Relaxed structures: AuSn4 with Pt on 1 of 4 Au sites and Sb on 8 of 16 Sn sites

The cell and atoms relaxed within their starting symmetry. The learned potential PET-MAD chose the sites of any additives.

The crystal (Au3PtSb8Sn8), relaxed in r2SCAN:
20
Lattice="6.9561 0.6397 -0.5287 4.2437 9.1785 -1.078 2.4884 -1.5754 8.9673" pbc="T T T"
Au 8.584 4.607 -0.362
Sb 8.288 7.456 -0.009
Au 0.11 0.022 0.083
Sn 2.657 1.22 0.105
Sn 4.159 4.776 0.775
Sn 5.539 7.42 0.954
Sn 6.854 1.492 2.334
Sn 8.046 4.211 2.313
Sn 9.729 7.599 2.649
Sb 3.968 1.697 2.77
Pt 12.084 8.852 3.107
Au 3.627 4.334 3.533
Sb 6.049 5.658 3.897
Sb 3.395 -0.047 5.032
Sb 7.383 2.074 5.555
Sb 10.156 5.503 5.69
Sn 11.485 8.243 5.819
Sn 4.587 2.225 6.475
Sb 7.316 5.34 6.508
Sb 8.682 1.727 8.215
